Relaxed structures from a DFT study of the etch step (*CH2)2(*O)SiF + CH3F(g) → (*CH2)(*O)SiF2 + *CH2(CH3) (CH3F breaking the Si-C back bond; CH2 in place of two of the site's O neighbours) on α-cristobalite SiO2(101) with 4.9 single silanols per nm²

They can include metastable forms and reference structures, such as a clean host or a free molecule. Learned potentials proposed many of the starting structures, and made any amorphous part.

A slab (C3F2H22O61Si32), relaxed in r2SCAN+rVV10 with the first 40 atoms held:
120
Lattice="12.8567 0 0 -2.0524 12.6918 0 0 0 25" pbc="T T F"
H 7.08 2.814 6
H 3.353 5.987 6
H -0.375 9.16 6
H 8.755 12.333 6
H 1.73 0.184 6.474
H 10.859 3.357 6.474
H 7.132 6.53 6.474
H 3.405 9.703 6.474
O 5.86 1.102 7.332
O 2.133 4.275 7.332
O 11.262 7.448 7.332
O 7.535 10.621 7.332
Si 6.589 2.542 7.355
Si 2.862 5.715 7.355
Si -0.866 8.888 7.355
Si 8.264 12.061 7.355
Si 2.254 0.295 7.843
O 9.267 0.518 7.774
Si 11.383 3.467 7.843
O 5.539 3.691 7.774
Si 7.656 6.64 7.843
O 1.812 6.864 7.774
Si 3.929 9.813 7.843
O 10.941 10.037 7.774
O 0 2.816 7.898
O 9.129 5.989 7.898
O 5.402 9.162 7.898
O 1.675 12.335 7.898
Si 5.232 0.017 8.345
O 2.383 1.84 8.29
Si 1.505 3.19 8.345
O 11.512 5.013 8.29
Si 10.634 6.363 8.345
O 7.785 8.186 8.29
Si 6.907 9.536 8.345
O 4.058 11.358 8.29
O 7.806 2.577 8.414
O 4.078 5.75 8.414
O 0.351 8.923 8.414
O 9.481 12.096 8.414
Si 10.768 11.237 8.842
Si 9.103 1.715 8.857
O 10.408 2.67 8.856
Si 5.38 4.891 8.853
O 6.679 5.849 8.859
Si 1.649 8.057 8.851
O 2.95 9.02 8.868
O -0.775 12.182 8.868
O 1.62 3.952 9.762
O 10.724 7.049 9.801
O 6.857 10.173 9.838
O 5.221 0.547 9.882
O 5.248 4.286 10.35
O 1.476 7.408 10.321
O 10.446 10.669 10.317
O 8.947 1.168 10.379
O 0.613 2.105 11.18
Si 1.119 3.632 11.248
O 9.156 5.513 11.185
O 5.741 8.257 11.226
Si 10.082 6.829 11.252
Si 6.305 9.769 11.298
Si 4.559 0.312 11.352
O 1.702 11.594 11.379
O 11.256 0.849 11.632
O 3.538 1.551 11.633
O 9.159 8.084 11.635
Si 9.782 1.515 11.742
O -0.065 4.646 11.658
Si 2.007 7.586 11.841
O -0.383 9.985 11.768
O 5.117 10.746 11.816
Si 11.087 10.797 11.789
O 9.91 3.128 11.895
Si 5.841 4.387 11.856
O 7.345 3.796 11.987
O 3.51 7.023 12.007
Si -0.104 1.07 12.166
Si 8.861 4.312 12.225
O 2.008 9.14 12.231
O -1.426 12.331 12.167
H 6.639 1.014 12.293
O 2.318 3.775 12.319
Si 1.064 10.441 12.33
O 5.874 5.916 12.355
O 11.25 6.69 12.362
Si 5.058 7.308 12.361
O 7.492 9.958 12.378
C 5.862 0.351 12.677
Si 3.487 2.731 12.75
Si -0.3 5.823 12.746
O 4.903 3.498 12.822
O 1.013 6.757 12.818
Si 8.828 9.158 12.791
O 10.06 10.203 12.892
H 6.776 12.462 12.991
Si 4.521 11.429 13.147
C 9.058 0.798 13.26
H 8.128 1.294 13.533
H 5.441 0.827 13.569
O 0.041 1.756 13.653
O 9.058 4.816 13.761
O 5.157 8.031 13.808
F 3.378 10.566 13.83
O 0.776 10.967 13.839
H 9.973 4.835 14.075
O 3.211 2.136 14.232
O -0.69 5.171 14.191
H 6.03 8.127 14.204
O 8.479 8.44 14.205
H 10.816 0.076 14.317
H 2.35 1.72 14.35
F 5.562 11.399 14.345
H 12.42 1.322 14.365
H 1.522 10.954 14.441
C 9.975 0.756 14.485
H -0.148 4.431 14.48
H 8.974 7.657 14.457
H 10.349 1.75 14.746
H 9.434 0.369 15.349

A slab (C3F2H22O61Si32), relaxed in r2SCAN+rVV10 with the first 40 atoms held:
120
Lattice="12.8567 0 0 -2.0524 12.6918 0 0 0 25" pbc="T T F"
H 7.08 2.814 6
H 3.353 5.987 6
H -0.375 9.16 6
H 8.755 12.333 6
H 1.73 0.184 6.474
H 10.859 3.357 6.474
H 7.132 6.53 6.474
H 3.405 9.703 6.474
O 5.86 1.102 7.332
O 2.133 4.275 7.332
O 11.262 7.448 7.332
O 7.535 10.621 7.332
Si 6.589 2.542 7.355
Si 2.862 5.715 7.355
Si -0.866 8.888 7.355
Si 8.264 12.061 7.355
Si 2.254 0.294 7.843
O 9.266 0.518 7.774
Si 11.383 3.467 7.843
O 5.539 3.691 7.774
Si 7.656 6.64 7.843
O 1.812 6.864 7.774
Si 3.929 9.813 7.843
O 10.942 10.037 7.774
O 0 2.816 7.898
O 9.129 5.989 7.898
O 5.402 9.162 7.898
O 1.675 12.335 7.898
Si 5.232 0.017 8.345
O 2.383 1.84 8.29
Si 1.505 3.19 8.345
O 11.512 5.013 8.29
Si 10.634 6.363 8.345
O 7.785 8.186 8.29
Si 6.907 9.536 8.345
O 4.058 11.358 8.29
O 7.806 2.577 8.414
O 4.078 5.75 8.414
O 0.351 8.923 8.414
O 9.48 12.096 8.414
Si 1.647 8.06 8.85
Si 10.772 11.241 8.845
Si 9.104 1.715 8.865
O 10.411 2.664 8.851
Si 5.374 4.889 8.853
O 6.677 5.843 8.861
O 2.953 9.016 8.871
O -0.77 12.181 8.864
O 1.643 3.964 9.753
O 10.701 7.03 9.812
O 5.266 0.549 9.878
O 6.864 10.126 9.857
O 5.186 4.283 10.344
O 1.429 7.453 10.333
O 10.476 10.716 10.34
O 8.949 1.187 10.394
O 0.519 2.115 11.076
Si 1.075 3.622 11.207
O 8.99 5.663 11.24
O 1.673 11.534 11.201
Si 4.545 0.245 11.297
Si 10.042 6.885 11.271
O 5.7 8.213 11.265
Si 6.303 9.715 11.311
O 3.5 1.464 11.565
O -0.085 4.66 11.6
O 9.244 8.224 11.636
O 11.177 0.952 11.794
Si 9.713 1.651 11.772
O 9.856 3.276 11.768
O 5.115 10.716 11.792
Si 11.048 10.901 11.835
Si 5.754 4.346 11.86
Si 1.921 7.594 11.866
O -0.437 10.057 11.917
O 7.27 3.796 11.951
O 3.428 7.045 12.021
Si -0.15 1.17 12.201
Si 8.761 4.386 12.204
O -1.448 12.437 12.187
H 6.576 0.889 12.344
O 2.264 3.702 12.307
O 1.919 9.142 12.322
Si 1.062 10.502 12.29
O 5.742 5.857 12.409
O 11.198 6.642 12.372
Si 4.983 7.273 12.387
O 7.446 9.901 12.427
C 5.776 0.228 12.692
Si 3.412 2.629 12.686
Si -0.353 5.773 12.745
O 4.827 3.399 12.799
O 0.934 6.752 12.831
Si 8.85 9.223 12.845
O 9.994 10.36 12.928
Si 4.537 11.353 13.148
H 8.751 0.066 13.242
C 8.916 1.135 13.334
H 7.95 1.619 13.475
H 5.357 0.703 13.584
O 0.007 1.908 13.652
O 1.083 11.32 13.713
O 8.885 4.774 13.772
O 5.199 7.916 13.864
F 3.572 10.311 13.882
H 0.904 1.9 14.022
H 3.071 0.975 14.148
O 2.949 1.932 14.095
H 9.756 5.021 14.106
H -0.45 4.102 14.208
O -0.685 5.037 14.154
H 4.569 8.572 14.175
O 8.746 8.499 14.281
F 5.619 11.445 14.303
H 10.702 0.789 14.544
H 7.906 8.094 14.515
H 1.28 10.806 14.499
C 9.782 1.37 14.579
H 10.054 2.421 14.692
H 9.235 1.071 15.475
